Relaxed structures from a DFT study of the etch step (*Cl)3(*O)(*OH)HfCl → the surface without it + HfCl4(g) (HfCl4 leaving; once the site has reacted with 4 HCl) on bare monoclinic HfO2(001)

They can include metastable forms and reference structures, such as a clean host or a free molecule. Learned potentials proposed many of the starting structures, and made any amorphous part.

A slab (Cl3H3Hf32O64), relaxed in r2SCAN+rVV10 with the first 24 atoms held:
102
Lattice="10.179 0 0 0 10.3684 0 0 0 25" pbc="T T F"
O 4.043 3.686 6
O 9.132 3.686 6
O 4.043 8.87 6
O 9.132 8.87 6
O 1.29 1.035 6.263
O 6.38 1.035 6.263
O 1.29 6.219 6.263
O 6.38 6.219 6.263
Hf 2.806 4.949 6.895
Hf 7.896 4.949 6.895
Hf 2.806 10.133 6.895
Hf 7.896 10.133 6.895
Hf 0.106 2.399 7.099
Hf 5.196 2.399 7.099
Hf 0.106 7.583 7.099
Hf 5.196 7.583 7.099
O 1.55 3.67 7.667
O 6.64 3.67 7.667
O 1.55 8.854 7.667
O 6.64 8.854 7.667
O 3.633 1.3 7.998
O 8.723 1.3 7.998
O 3.633 6.484 7.998
O 8.723 6.484 7.998
O 3.918 3.954 8.588
O 9.015 3.963 8.595
O 3.916 9.145 8.609
O 9.017 9.156 8.577
O 5.995 6.751 8.926
O 0.879 1.597 8.989
O 5.972 1.573 8.994
O 0.884 6.777 8.962
Hf 2.453 2.822 9.486
Hf 7.546 2.822 9.475
Hf 2.447 8.003 9.487
Hf 7.567 7.978 9.452
Hf 4.742 0.228 9.837
Hf 9.822 0.244 9.821
Hf 4.75 5.433 9.77
Hf 9.847 5.423 9.816
O 1.227 4.165 10.33
O 6.285 4.154 10.301
O 6.258 9.265 10.347
O 1.22 9.371 10.32
O 8.282 1.334 10.741
O 3.208 6.481 10.699
O 8.322 6.51 10.698
O 3.189 1.323 10.773
O 8.687 9.063 11.128
O 3.577 3.857 11.215
O 8.631 3.873 11.204
O 3.58 9.059 11.227
O 5.628 6.285 11.504
O 0.546 6.265 11.575
O 5.534 0.976 11.666
O 0.467 1.056 11.659
Hf 7.079 4.95 12.114
Hf 2.096 5.041 12.109
Hf 7.108 10.042 12.127
Hf 2.047 10.169 12.135
Hf 4.446 7.604 12.449
Hf 9.496 7.625 12.428
Hf 4.298 2.354 12.484
Hf 9.324 2.358 12.47
O 5.831 3.592 12.954
O 0.647 3.796 12.975
O 0.912 8.808 12.985
O 5.907 8.824 13.166
O 7.835 1.172 13.344
O 8.039 6.398 13.281
O 2.909 6.589 13.308
O 2.726 1.312 13.495
O 8.368 8.97 13.707
O 8.161 3.825 13.863
O 3.108 3.995 13.881
O 5.45 6.467 14.014
O 3.275 9.156 13.993
O 0.245 6.713 14.196
O 5.146 1.447 14.271
O 0.033 1.564 14.273
Hf 1.447 2.926 14.674
Hf 6.999 7.612 14.816
Hf 1.791 7.853 14.817
Hf 6.592 2.756 14.86
Hf 9.268 5.259 14.858
Hf 8.797 0.231 15.002
Hf 4.146 5.432 15.079
Hf 3.753 0.374 15.182
O 0.198 9.298 15.631
O 5.408 4.035 15.749
O 0.409 4.106 15.78
O 2.567 6.351 15.829
O 7.889 1.707 15.926
O 8.098 6.36 15.894
O 7.33 9.363 15.929
O 2.527 1.808 16.077
H 0.527 9.468 16.526
H 6.752 9.702 16.632
Cl 5.336 7.244 16.717
Cl 2.688 9.161 16.933
H 2.664 1.918 17.025
Cl 5.167 0.779 17.167

A slab (Cl3H3Hf32O64), relaxed in r2SCAN+rVV10 with the first 24 atoms held:
102
Lattice="10.179 0 0 0 10.3684 0 0 0 25" pbc="T T F"
O 4.043 3.686 6
O 9.132 3.686 6
O 4.043 8.87 6
O 9.132 8.87 6
O 1.29 1.035 6.263
O 6.38 1.035 6.263
O 1.29 6.219 6.263
O 6.38 6.219 6.263
Hf 2.806 4.949 6.895
Hf 7.896 4.949 6.895
Hf 2.806 10.133 6.895
Hf 7.896 10.133 6.895
Hf 0.106 2.399 7.099
Hf 5.196 2.399 7.099
Hf 0.106 7.583 7.099
Hf 5.196 7.583 7.099
O 1.55 3.67 7.667
O 6.64 3.67 7.667
O 1.55 8.854 7.667
O 6.64 8.854 7.667
O 3.633 1.3 7.998
O 8.723 1.3 7.998
O 3.633 6.484 7.998
O 8.723 6.484 7.998
O 3.924 3.959 8.586
O 9.009 3.964 8.594
O 3.917 9.146 8.608
O 9.022 9.154 8.571
O 5.986 6.758 8.948
O 0.882 1.598 8.989
O 5.967 1.579 8.991
O 0.874 6.785 8.972
Hf 2.463 2.818 9.48
Hf 7.542 2.821 9.474
Hf 2.451 8 9.487
Hf 7.57 7.982 9.451
Hf 4.739 0.229 9.834
Hf 9.84 0.234 9.818
Hf 4.748 5.429 9.788
Hf 9.834 5.425 9.812
O 1.225 4.171 10.303
O 6.285 4.154 10.318
O 6.275 9.29 10.326
O 1.239 9.373 10.316
O 8.288 1.328 10.729
O 3.194 6.474 10.698
O 8.304 6.505 10.703
O 3.184 1.312 10.773
O 8.697 9.053 11.119
O 3.576 3.839 11.198
O 8.63 3.873 11.201
O 3.597 9.054 11.239
O 0.519 6.242 11.59
O 5.596 6.262 11.566
O 0.461 1.031 11.667
O 5.546 0.998 11.651
Hf 7.083 4.943 12.135
Hf 2.087 5.025 12.074
Hf 7.13 10.08 12.093
Hf 2.063 10.162 12.159
Hf 9.492 7.619 12.426
Hf 4.29 2.334 12.491
Hf 9.343 2.369 12.452
Hf 4.44 7.616 12.491
O 0.675 3.762 12.935
O 5.796 3.62 12.993
O 0.925 8.76 12.955
O 5.923 8.855 13.124
O 7.848 1.205 13.326
O 8.018 6.43 13.295
O 2.892 6.552 13.312
O 2.755 1.292 13.495
O 8.364 9.025 13.688
O 3.094 3.972 13.836
O 8.14 3.862 13.872
O 3.227 9.162 13.993
O 5.418 6.567 14.134
O 5.162 1.427 14.279
O 0.055 1.592 14.257
O 0.209 6.731 14.26
Hf 1.442 2.937 14.677
Hf 7.019 7.767 14.796
Hf 1.78 7.881 14.832
Hf 6.55 2.781 14.902
Hf 9.172 5.313 14.911
Hf 8.831 0.292 14.974
Hf 4.076 5.394 14.967
Hf 3.834 0.323 15.269
O 0.262 9.351 15.507
O 0.388 4.153 15.74
O 5.404 4.138 15.754
O 7.917 1.762 15.902
O 2.694 6.442 15.875
O 7.924 6.389 15.913
O 2.581 1.84 16.038
O 7.69 9.339 16.105
Cl 5.121 8.421 16.28
H 0.569 9.541 16.41
H 7.101 9.651 16.803
H 2.75 1.979 16.979
Cl 2.472 9.354 17.101
Cl 5.18 1.155 17.207

A slab (Cl4H4Hf32O64), relaxed in r2SCAN+rVV10 with the first 24 atoms held:
104
Lattice="10.179 0 0 0 10.3684 0 0 0 25" pbc="T T F"
O 4.043 3.686 6
O 9.132 3.686 6
O 4.043 8.87 6
O 9.132 8.87 6
O 1.29 1.035 6.263
O 6.38 1.035 6.263
O 1.29 6.219 6.263
O 6.38 6.219 6.263
Hf 2.806 4.949 6.895
Hf 7.896 4.949 6.895
Hf 2.806 10.133 6.895
Hf 7.896 10.133 6.895
Hf 0.106 2.399 7.099
Hf 5.196 2.399 7.099
Hf 0.106 7.583 7.099
Hf 5.196 7.583 7.099
O 1.55 3.67 7.667
O 6.64 3.67 7.667
O 1.55 8.854 7.667
O 6.64 8.854 7.667
O 3.633 1.3 7.998
O 8.723 1.3 7.998
O 3.633 6.484 7.998
O 8.723 6.484 7.998
O 3.93 3.967 8.576
O 9.011 3.962 8.593
O 3.92 9.139 8.632
O 9.021 9.154 8.565
O 0.873 1.609 8.977
O 5.966 1.573 9.01
O 0.868 6.794 8.978
O 5.986 6.76 8.962
Hf 7.583 7.967 9.446
Hf 2.457 2.825 9.454
Hf 7.549 2.812 9.479
Hf 2.441 8.009 9.508
Hf 9.833 0.241 9.804
Hf 4.742 5.433 9.793
Hf 9.838 5.417 9.816
Hf 4.759 0.205 9.855
O 1.226 4.172 10.31
O 6.291 4.154 10.315
O 1.257 9.415 10.303
O 6.292 9.261 10.354
O 3.21 1.323 10.704
O 8.255 1.3 10.734
O 3.198 6.482 10.69
O 8.301 6.494 10.713
O 8.728 9.036 11.109
O 3.576 3.865 11.16
O 8.651 3.861 11.199
O 3.59 9.069 11.322
O 0.439 1.049 11.625
O 0.52 6.247 11.587
O 5.569 6.218 11.633
O 5.515 0.938 11.728
Hf 7.082 4.889 12.14
Hf 2.089 5.048 12.089
Hf 7.193 10.076 12.08
Hf 2.046 10.24 12.158
Hf 4.223 2.378 12.401
Hf 9.48 7.6 12.435
Hf 9.403 2.397 12.5
Hf 4.462 7.61 12.552
O 0.92 8.806 12.95
O 5.85 3.471 12.956
O 0.736 3.765 12.978
O 5.923 8.924 13.188
O 2.669 1.48 13.282
O 7.96 6.424 13.301
O 2.844 6.617 13.291
O 7.87 1.192 13.355
O 8.4 9.009 13.697
H 5.348 0.45 13.776
O 8.162 3.832 13.833
O 3.17 4.037 13.815
O 0.177 6.704 14.225
O 3.252 9.245 14.245
O 0.116 1.592 14.252
O 5.339 6.651 14.258
O 5.117 1.153 14.416
Hf 6.64 2.692 14.846
Hf 1.577 2.927 14.758
Hf 7.014 7.753 14.832
Hf 1.743 7.868 14.766
Hf 9.146 5.289 14.91
Hf 8.943 0.27 14.981
Hf 4.067 5.334 15.134
O 5.675 4.173 15.615
O 0.379 9.338 15.633
O 0.262 4.054 15.676
Hf 3.886 10.318 15.845
O 8.003 1.726 15.899
O 7.952 6.425 15.937
O 2.76 6.656 15.868
O 2.369 1.32 15.962
O 7.675 9.373 16.058
H 0.711 9.511 16.533
Cl 5.224 8.275 16.642
H 7.181 9.663 16.833
H 2.366 1.633 16.883
Cl 2.934 3.923 16.908
Cl 5.294 1.269 17.326
Cl 2.517 9.339 17.644

A slab (Cl4H4Hf32O64), relaxed in r2SCAN+rVV10 with the first 24 atoms held:
104
Lattice="10.179 0 0 0 10.3684 0 0 0 25" pbc="T T F"
O 4.043 3.686 6
O 9.132 3.686 6
O 4.043 8.87 6
O 9.132 8.87 6
O 1.29 1.035 6.263
O 6.38 1.035 6.263
O 1.29 6.219 6.263
O 6.38 6.219 6.263
Hf 2.806 4.949 6.895
Hf 7.896 4.949 6.895
Hf 2.806 10.133 6.895
Hf 7.896 10.133 6.895
Hf 0.106 2.399 7.099
Hf 5.196 2.399 7.099
Hf 0.106 7.583 7.099
Hf 5.196 7.583 7.099
O 1.55 3.67 7.667
O 6.64 3.67 7.667
O 1.55 8.854 7.667
O 6.64 8.854 7.667
O 3.633 1.3 7.998
O 8.723 1.3 7.998
O 3.633 6.484 7.998
O 8.723 6.484 7.998
O 3.924 3.967 8.585
O 9.009 3.961 8.591
O 3.922 9.141 8.613
O 9.03 9.157 8.56
O 0.882 1.601 8.981
O 5.964 1.577 8.996
O 0.865 6.79 8.981
O 5.98 6.764 8.965
Hf 7.584 7.971 9.437
Hf 2.46 2.82 9.467
Hf 7.548 2.81 9.475
Hf 2.454 7.999 9.493
Hf 4.746 0.216 9.845
Hf 9.857 0.229 9.81
Hf 4.743 5.433 9.798
Hf 9.832 5.415 9.818
O 1.215 4.154 10.309
O 6.289 4.155 10.309
O 6.299 9.289 10.316
O 1.267 9.398 10.305
O 8.285 1.299 10.723
O 3.18 6.465 10.687
O 8.287 6.491 10.711
O 3.178 1.312 10.769
O 8.727 9.026 11.088
O 3.57 3.832 11.177
O 8.64 3.862 11.195
O 3.601 9.052 11.264
O 0.497 6.219 11.598
O 5.551 6.218 11.637
O 0.47 1.033 11.669
O 5.537 0.981 11.661
Hf 7.209 10.104 12.031
Hf 7.067 4.893 12.135
Hf 2.089 5.029 12.082
Hf 2.063 10.162 12.176
Hf 4.229 2.342 12.438
Hf 9.452 7.581 12.425
Hf 9.415 2.407 12.489
Hf 4.432 7.62 12.559
O 5.815 3.481 12.944
O 0.89 8.751 12.903
O 0.724 3.785 12.992
O 5.903 8.975 13.127
O 7.873 1.221 13.326
O 7.917 6.444 13.302
O 2.835 6.562 13.293
O 2.798 1.299 13.526
O 8.371 9.048 13.663
H 5.525 0.334 13.769
O 8.132 3.859 13.832
O 3.138 3.986 13.826
O 3.188 9.164 14.014
O 5.318 6.704 14.249
O 5.229 1.127 14.269
O 0.081 1.676 14.27
O 0.127 6.717 14.256
Hf 1.454 3.074 14.848
Hf 1.728 7.849 14.77
Hf 6.973 7.856 14.811
Hf 6.623 2.709 14.853
Hf 9.018 5.366 14.935
Hf 8.923 0.305 14.951
Hf 4.065 5.344 15.086
Hf 3.613 0.252 15.416
O 0.369 9.389 15.498
O 5.689 4.234 15.588
O 0.141 4.16 15.749
O 2.791 6.663 15.849
O 7.963 1.733 15.904
O 7.838 6.505 15.949
O 2.068 1.438 16.042
O 7.796 9.364 16.108
Cl 5.159 8.681 16.334
H 0.696 9.568 16.403
H 7.254 9.681 16.839
Cl 2.875 4.017 16.898
Cl 5.004 1.495 17.047
H 2.165 1.637 16.985
Cl 2.487 9.322 17.318

A slab (Cl4H4Hf32O64), relaxed in r2SCAN+rVV10 with the first 24 atoms held:
104
Lattice="10.179 0 0 0 10.3684 0 0 0 25" pbc="T T F"
O 4.043 3.686 6
O 9.132 3.686 6
O 4.043 8.87 6
O 9.132 8.87 6
O 1.29 1.035 6.263
O 6.38 1.035 6.263
O 1.29 6.219 6.263
O 6.38 6.219 6.263
Hf 2.806 4.949 6.895
Hf 7.896 4.949 6.895
Hf 2.806 10.133 6.895
Hf 7.896 10.133 6.895
Hf 0.106 2.399 7.099
Hf 5.196 2.399 7.099
Hf 0.106 7.583 7.099
Hf 5.196 7.583 7.099
O 1.55 3.67 7.667
O 6.64 3.67 7.667
O 1.55 8.854 7.667
O 6.64 8.854 7.667
O 3.633 1.3 7.998
O 8.723 1.3 7.998
O 3.633 6.484 7.998
O 8.723 6.484 7.998
O 3.933 3.958 8.562
O 9.024 3.964 8.565
O 3.922 9.165 8.602
O 9.03 9.155 8.565
O 0.875 1.599 8.998
O 5.939 1.605 9.034
O 0.869 6.797 8.986
O 5.96 6.789 8.991
Hf 7.575 7.987 9.449
Hf 2.48 2.805 9.465
Hf 7.57 2.799 9.45
Hf 2.464 8.011 9.483
Hf 9.85 0.218 9.825
Hf 4.756 5.394 9.79
Hf 9.829 5.418 9.8
Hf 4.733 0.222 9.873
O 1.239 4.175 10.265
O 6.341 4.175 10.26
O 1.255 9.386 10.312
O 6.326 9.364 10.272
O 8.27 1.3 10.741
O 3.203 6.471 10.702
O 8.27 6.474 10.699
O 3.148 1.302 10.817
O 3.602 3.805 11.132
O 8.676 3.839 11.139
O 8.718 9.029 11.114
O 3.603 9.031 11.195
O 0.48 6.214 11.61
O 0.445 0.994 11.688
O 5.544 6.122 11.653
O 5.458 0.916 11.789
Hf 2.097 4.999 12.023
Hf 7.145 4.927 12.066
Hf 7.141 10.089 12.086
Hf 2.09 10.203 12.169
Hf 4.394 7.555 12.449
Hf 9.525 7.643 12.436
Hf 9.335 2.35 12.452
Hf 4.231 2.36 12.564
O 5.864 3.554 12.893
O 0.685 3.743 12.911
O 1 8.728 12.925
O 6.017 8.678 12.923
O 2.837 6.504 13.31
O 7.977 6.477 13.294
O 7.797 1.227 13.364
O 2.652 1.324 13.612
O 3.106 3.981 13.649
O 8.371 9.09 13.695
O 8.213 3.897 13.78
O 3.329 9.027 13.815
O 10.15 1.645 14.257
O 0.161 6.806 14.306
H 4.095 9.35 14.335
O 5.248 6.772 14.359
O 4.935 1.784 14.558
Hf 1.407 2.99 14.674
Hf 7.019 7.766 14.738
Hf 6.666 2.832 14.798
Hf 1.836 7.816 14.809
Hf 9.12 5.369 14.904
Hf 8.865 0.271 15.029
Hf 4.062 5.261 14.983
O 0.478 9.386 15.432
O 5.701 4.287 15.648
O 0.33 4.24 15.698
Cl 5.534 9.668 15.729
O 7.796 1.65 15.939
O 2.724 6.369 15.886
O 7.809 6.361 15.901
Hf 3.739 1.112 15.997
O 3.158 3.286 16.008
O 8.098 9.037 16.196
H 0.79 9.653 16.308
Cl 1.318 1.494 16.892
H 2.837 3.455 16.905
Cl 2.884 9.177 16.928
H 7.749 9.116 17.087
Cl 4.825 1.677 17.969

A slab (Cl4H4Hf32O64), relaxed in r2SCAN+rVV10 with the first 24 atoms held:
104
Lattice="10.179 0 0 0 10.3684 0 0 0 25" pbc="T T F"
O 4.043 3.686 6
O 9.132 3.686 6
O 4.043 8.87 6
O 9.132 8.87 6
O 1.29 1.035 6.263
O 6.38 1.035 6.263
O 1.29 6.219 6.263
O 6.38 6.219 6.263
Hf 2.806 4.949 6.895
Hf 7.896 4.949 6.895
Hf 2.806 10.133 6.895
Hf 7.896 10.133 6.895
Hf 0.106 2.399 7.099
Hf 5.196 2.399 7.099
Hf 0.106 7.583 7.099
Hf 5.196 7.583 7.099
O 1.55 3.67 7.667
O 6.64 3.67 7.667
O 1.55 8.854 7.667
O 6.64 8.854 7.667
O 3.633 1.3 7.998
O 8.723 1.3 7.998
O 3.633 6.484 7.998
O 8.723 6.484 7.998
O 3.923 3.961 8.571
O 9.016 3.959 8.583
O 3.926 9.152 8.605
O 9.027 9.16 8.567
O 0.885 1.586 8.99
O 5.958 1.588 9.003
O 0.875 6.77 8.965
O 5.968 6.78 8.975
Hf 7.574 7.986 9.449
Hf 2.469 2.806 9.476
Hf 7.557 2.81 9.467
Hf 2.477 7.963 9.46
Hf 9.837 0.233 9.821
Hf 4.748 5.412 9.792
Hf 9.83 5.415 9.816
Hf 4.752 0.224 9.851
O 1.191 4.112 10.332
O 6.317 4.168 10.295
O 6.31 9.329 10.314
O 1.252 9.359 10.288
O 3.159 6.417 10.647
O 8.296 1.322 10.722
O 8.277 6.489 10.707
O 3.168 1.286 10.813
O 3.586 3.808 11.138
O 8.713 9.041 11.106
O 8.663 3.879 11.185
O 3.62 8.994 11.218
O 0.489 6.227 11.585
O 5.541 6.201 11.632
O 0.478 1.02 11.701
O 5.527 0.995 11.689
Hf 7.094 4.925 12.111
Hf 2.099 5.028 12.052
Hf 2.068 10.057 12.08
Hf 7.177 10.131 12.077
Hf 9.465 7.594 12.43
Hf 4.242 2.353 12.502
Hf 9.443 2.46 12.488
Hf 4.461 7.609 12.576
O 5.803 3.538 12.908
O 0.93 8.71 12.904
O 0.68 3.891 13.09
O 5.958 8.889 13.087
O 7.923 1.261 13.322
O 7.92 6.474 13.295
O 2.838 6.571 13.254
O 2.538 1.229 13.616
O 3.124 3.971 13.684
O 8.389 9.093 13.668
H 1.515 1.329 13.804
O 8.133 3.876 13.819
O 3.256 9.15 14.007
O 4.954 1.445 14.335
O 0.178 1.73 14.286
O 0.113 6.749 14.28
O 5.329 6.704 14.275
Hf 6.591 2.692 14.816
Hf 1.793 7.799 14.792
Hf 6.989 7.885 14.786
Hf 8.991 5.4 14.937
Hf 8.954 0.32 14.951
Hf 1.443 3.292 15
Hf 4.107 5.237 15.008
Hf 3.715 0.266 15.408
O 0.387 9.387 15.402
O 5.739 4.205 15.639
O 2.715 6.375 15.779
O 7.923 1.706 15.886
O 0.137 4.318 15.905
O 7.806 6.518 15.942
O 7.892 9.343 16.121
O 3.076 3.793 16.2
Cl 5.224 8.781 16.31
H 0.636 9.488 16.338
Cl 1.73 1.401 16.644
H 3.529 3.238 16.85
H 7.381 9.659 16.873
Cl 2.451 8.892 17.139
Cl 4.909 1.415 17.266

A slab (Cl4H4Hf32O64), relaxed in r2SCAN+rVV10 with the first 24 atoms held:
104
Lattice="10.179 0 0 0 10.3684 0 0 0 25" pbc="T T F"
O 4.043 3.686 6
O 9.132 3.686 6
O 4.043 8.87 6
O 9.132 8.87 6
O 1.29 1.035 6.263
O 6.38 1.035 6.263
O 1.29 6.219 6.263
O 6.38 6.219 6.263
Hf 2.806 4.949 6.895
Hf 7.896 4.949 6.895
Hf 2.806 10.133 6.895
Hf 7.896 10.133 6.895
Hf 0.106 2.399 7.099
Hf 5.196 2.399 7.099
Hf 0.106 7.583 7.099
Hf 5.196 7.583 7.099
O 1.55 3.67 7.667
O 6.64 3.67 7.667
O 1.55 8.854 7.667
O 6.64 8.854 7.667
O 3.633 1.3 7.998
O 8.723 1.3 7.998
O 3.633 6.484 7.998
O 8.723 6.484 7.998
O 3.932 3.96 8.565
O 9.024 3.965 8.567
O 3.923 9.165 8.599
O 9.03 9.154 8.562
O 0.873 1.6 8.997
O 5.939 1.607 9.035
O 0.869 6.796 8.989
O 5.957 6.792 8.994
Hf 7.577 7.986 9.448
Hf 2.478 2.805 9.464
Hf 7.571 2.799 9.452
Hf 2.466 8.009 9.482
Hf 9.847 0.218 9.823
Hf 4.755 5.395 9.794
Hf 9.831 5.416 9.803
Hf 4.735 0.22 9.868
O 1.239 4.176 10.271
O 6.346 4.179 10.257
O 1.251 9.382 10.31
O 6.331 9.368 10.268
O 8.264 1.295 10.746
O 3.199 6.468 10.707
O 8.268 6.469 10.698
O 3.152 1.3 10.798
O 3.6 3.805 11.136
O 8.68 3.828 11.143
O 8.72 9.027 11.108
O 3.604 9.026 11.188
O 0.477 6.214 11.62
O 0.438 0.994 11.682
O 5.539 6.115 11.662
O 5.451 0.908 11.797
Hf 2.094 4.999 12.032
Hf 7.153 4.93 12.061
Hf 7.143 10.09 12.084
Hf 2.092 10.209 12.156
Hf 9.529 7.655 12.438
Hf 9.331 2.338 12.464
Hf 4.396 7.558 12.451
Hf 4.231 2.365 12.557
O 5.875 3.552 12.884
O 0.685 3.727 12.92
O 0.995 8.748 12.941
O 6.03 8.659 12.906
O 2.841 6.507 13.322
O 7.988 6.477 13.296
O 7.787 1.229 13.375
O 2.641 1.345 13.547
O 3.107 3.989 13.658
O 8.365 9.1 13.681
O 8.222 3.901 13.777
O 3.334 9.042 13.805
O 10.154 1.603 14.278
O 0.179 6.818 14.308
H 4.089 9.401 14.317
O 5.243 6.791 14.379
O 4.904 1.842 14.583
Hf 1.43 2.952 14.665
Hf 7.027 7.765 14.735
Hf 6.662 2.865 14.791
Hf 1.843 7.841 14.814
Hf 9.158 5.361 14.891
Hf 4.047 5.282 14.992
Hf 8.824 0.271 15.062
O 0.448 9.352 15.528
O 5.709 4.329 15.639
O 0.362 4.224 15.684
Cl 5.613 9.748 15.654
O 7.794 1.694 15.937
O 2.717 6.402 15.901
O 7.888 6.389 15.907
O 3.167 3.317 16.04
Hf 3.821 1.168 16.101
O 8.069 9.017 16.238
H 0.869 9.746 16.306
H 8.691 8.445 16.696
Cl 1.376 1.493 16.923
H 2.791 3.511 16.911
Cl 2.981 9.217 16.906
Cl 4.941 1.734 18.03

A slab (Cl4H4Hf32O64), relaxed in r2SCAN+rVV10 with the first 24 atoms held:
104
Lattice="10.179 0 0 0 10.3684 0 0 0 27.5" pbc="T T F"
O 4.043 3.686 6
O 9.132 3.686 6
O 4.043 8.87 6
O 9.132 8.87 6
O 1.29 1.035 6.263
O 6.38 1.035 6.263
O 1.29 6.219 6.263
O 6.38 6.219 6.263
Hf 2.806 4.949 6.895
Hf 7.896 4.949 6.895
Hf 2.806 10.133 6.895
Hf 7.896 10.133 6.895
Hf 0.106 2.399 7.099
Hf 5.196 2.399 7.099
Hf 0.106 7.583 7.099
Hf 5.196 7.583 7.099
O 1.55 3.67 7.667
O 6.64 3.67 7.667
O 1.55 8.854 7.667
O 6.64 8.854 7.667
O 3.633 1.3 7.998
O 8.723 1.3 7.998
O 3.633 6.484 7.998
O 8.723 6.484 7.998
O 3.932 3.96 8.565
O 9.024 3.965 8.567
O 3.923 9.165 8.599
O 9.03 9.154 8.562
O 0.873 1.6 8.997
O 5.939 1.607 9.035
O 0.869 6.796 8.989
O 5.957 6.792 8.994
Hf 7.577 7.986 9.448
Hf 2.478 2.805 9.464
Hf 7.571 2.799 9.452
Hf 2.466 8.009 9.482
Hf 9.847 0.218 9.823
Hf 4.755 5.395 9.794
Hf 9.831 5.416 9.803
Hf 4.735 0.22 9.868
O 1.239 4.176 10.271
O 6.346 4.179 10.257
O 1.251 9.382 10.31
O 6.331 9.368 10.268
O 8.264 1.295 10.746
O 3.199 6.468 10.707
O 8.268 6.469 10.698
O 3.152 1.3 10.798
O 3.6 3.805 11.136
O 8.68 3.828 11.143
O 8.72 9.027 11.108
O 3.604 9.026 11.188
O 0.477 6.214 11.62
O 0.438 0.994 11.682
O 5.539 6.115 11.662
O 5.451 0.908 11.797
Hf 2.094 4.999 12.032
Hf 7.153 4.93 12.061
Hf 7.143 10.09 12.085
Hf 2.092 10.209 12.156
Hf 9.529 7.655 12.438
Hf 9.331 2.338 12.464
Hf 4.396 7.558 12.451
Hf 4.231 2.365 12.557
O 5.875 3.552 12.884
O 0.685 3.727 12.92
O 0.995 8.748 12.941
O 6.03 8.659 12.906
O 2.841 6.507 13.322
O 7.988 6.477 13.296
O 7.787 1.229 13.375
O 2.641 1.345 13.547
O 3.107 3.989 13.658
O 8.365 9.101 13.681
O 8.222 3.901 13.777
O 3.334 9.042 13.805
O 10.154 1.603 14.278
O 0.179 6.818 14.308
H 4.089 9.401 14.317
O 5.243 6.791 14.379
O 4.904 1.842 14.583
Hf 1.43 2.952 14.665
Hf 7.027 7.765 14.736
Hf 6.662 2.865 14.791
Hf 1.842 7.841 14.814
Hf 9.158 5.361 14.891
Hf 4.047 5.282 14.992
Hf 8.824 0.271 15.062
O 0.448 9.352 15.528
O 5.709 4.329 15.639
O 0.362 4.224 15.684
Cl 5.612 9.748 15.654
O 7.794 1.695 15.937
O 2.717 6.402 15.901
O 7.888 6.389 15.907
O 3.167 3.317 16.04
Hf 3.821 1.169 16.101
O 8.069 9.017 16.238
H 0.869 9.746 16.306
H 8.691 8.446 16.697
Cl 1.376 1.493 16.923
H 2.79 3.511 16.911
Cl 2.981 9.217 16.906
Cl 4.941 1.734 18.03

A slab (H4Hf31O64), relaxed in r2SCAN+rVV10 with the first 24 atoms held:
99
Lattice="10.179 0 0 0 10.3684 0 0 0 27.5" pbc="T T F"
O 4.043 3.686 6
O 9.132 3.686 6
O 4.043 8.87 6
O 9.132 8.87 6
O 1.29 1.035 6.263
O 6.38 1.035 6.263
O 1.29 6.219 6.263
O 6.38 6.219 6.263
Hf 2.806 4.949 6.895
Hf 7.896 4.949 6.895
Hf 2.806 10.133 6.895
Hf 7.896 10.133 6.895
Hf 0.106 2.399 7.099
Hf 5.196 2.399 7.099
Hf 0.106 7.583 7.099
Hf 5.196 7.583 7.099
O 1.55 3.67 7.667
O 6.64 3.67 7.667
O 1.55 8.854 7.667
O 6.64 8.854 7.667
O 3.633 1.3 7.998
O 8.723 1.3 7.998
O 3.633 6.484 7.998
O 8.723 6.484 7.998
O 3.934 3.966 8.566
O 9.02 3.965 8.576
O 3.916 9.147 8.606
O 9.019 9.157 8.569
O 0.869 1.606 8.995
O 5.96 1.591 9
O 0.877 6.785 8.979
O 5.963 6.774 8.985
Hf 7.571 7.974 9.444
Hf 2.485 2.808 9.473
Hf 7.561 2.808 9.456
Hf 2.452 8.013 9.496
Hf 4.747 0.222 9.836
Hf 9.824 0.242 9.814
Hf 4.736 5.407 9.806
Hf 9.845 5.413 9.807
O 1.222 4.153 10.31
O 6.336 4.196 10.263
O 6.297 9.298 10.309
O 1.226 9.387 10.308
O 3.169 1.271 10.737
O 8.247 1.307 10.74
O 3.182 6.47 10.72
O 8.298 6.485 10.701
O 3.595 3.825 11.125
O 8.698 9.037 11.12
O 8.681 3.833 11.165
O 3.583 9.025 11.234
O 0.511 6.237 11.602
O 5.52 0.94 11.68
O 0.405 1.029 11.667
O 5.545 6.202 11.684
Hf 2.125 5.017 12.028
Hf 7.127 4.923 12.069
Hf 7.133 10.088 12.079
Hf 2.057 10.248 12.125
Hf 9.497 7.632 12.414
Hf 9.343 2.378 12.495
Hf 4.403 7.617 12.525
Hf 4.29 2.311 12.568
O 5.854 3.616 12.889
O 0.679 3.789 12.998
O 0.915 8.813 12.965
O 5.972 8.787 13.066
O 2.549 1.47 13.346
O 7.973 6.445 13.276
O 7.863 1.186 13.359
O 2.825 6.571 13.359
O 3.15 4.043 13.68
O 8.415 9.016 13.735
O 8.175 3.849 13.786
O 3.258 9.19 13.898
O 5.027 1.628 14.326
O 0.184 6.729 14.261
H 3.842 9.844 14.316
O 0.04 1.569 14.381
O 5.209 6.83 14.461
Hf 1.551 2.943 14.625
Hf 7.014 7.679 14.706
Hf 1.73 7.88 14.74
Hf 6.495 2.8 14.791
Hf 9.167 5.259 14.884
Hf 8.788 0.298 15.02
Hf 3.924 5.325 15.106
O 0.242 4.042 15.716
O 5.527 4.279 15.65
O 0.402 9.318 15.764
O 7.71 1.635 15.938
O 7.937 6.381 15.898
O 2.724 6.733 15.979
O 7.306 9.305 15.995
O 2.789 3.768 16.171
H 6.743 9.763 16.624
H 0.34 9.145 16.712
H 2.193 4.098 16.853
